Relaxed point defects in TaW (Fd-3m)

Each is one defect in a periodic cell, named by the atoms that it adds and removes. Nearby atoms may have rearranged, and its site needn't be the most stable one. Unless it was free, the lattice is the bulk crystal's, which may come from another functional.

One interstitial Be atom (BeTa32W32), relaxed in r2SCAN with the lattice free:
65
Lattice="-6.4489 6.5208 -6.4489 6.4489 6.5208 6.4488 6.4569 6.5208 -6.457" pbc="T T T"
W -0.796 12.19 -10.499
W -2.413 10.568 -8.894
Ta 0.81 10.594 -8.893
W 0.813 13.852 -8.89
Ta -4.021 8.961 -7.263
W -0.807 8.961 -7.268
Ta 2.385 9.044 -7.318
W 2.41 12.231 -7.292
Ta 2.386 15.415 -7.317
Be 4.038 5.791 -5.665
W -2.415 7.332 -5.661
Ta 0.836 7.347 -5.667
Ta 7.239 7.347 -5.663
W 4.038 7.835 -5.665
W 0.789 10.621 -5.662
Ta 4.038 10.672 -5.665
W 4.038 13.79 -5.665
Ta 4.038 16.727 -5.665
Ta -4.04 5.703 -4.061
W -0.796 5.704 -4.062
W -4.023 8.961 -4.055
Ta -0.809 8.961 -4.059
Ta 2.414 5.683 -4.042
W 2.384 9.044 -4.012
Ta 5.69 9.044 -4.012
Ta 2.408 12.229 -4.035
W 5.665 12.231 -4.038
W 2.38 15.415 -4.007
Ta 5.689 15.415 -4.013
W -2.417 4.1 -2.456
Ta -2.416 7.313 -2.457
Ta 4.04 7.347 -2.464
Ta 0.807 4.07 -2.435
W 0.81 7.333 -2.437
W -2.418 10.568 -2.428
Ta 0.811 10.591 -2.438
W 4.035 10.621 -2.417
Ta 7.266 10.594 -2.437
Ta 4.034 13.834 -2.416
W 0.808 13.854 -2.436
W 7.262 13.852 -2.441
Ta 10.484 13.868 -2.417
W -0.766 2.524 -0.861
W -0.761 8.894 -0.866
Ta -0.79 5.708 -0.838
W 2.434 5.704 -0.831
Ta 5.634 5.703 -0.837
Ta 2.432 8.962 -0.818
W 5.64 8.961 -0.82
Ta -0.796 12.203 -0.832
W 2.414 12.225 -0.811
Ta 5.658 12.224 -0.813
W 8.871 12.19 -0.831
W 0.829 4.1 0.789
Ta 4.034 4.076 0.788
Ta 0.83 7.313 0.788
W 4.034 7.332 0.788
Ta 7.237 7.313 0.788
W 0.801 10.568 0.791
Ta 4.034 10.597 0.788
W 7.266 10.568 0.785
Ta 2.433 5.703 2.412
W 5.633 5.704 2.407
W 2.427 8.961 2.396
Ta 5.635 8.962 2.394
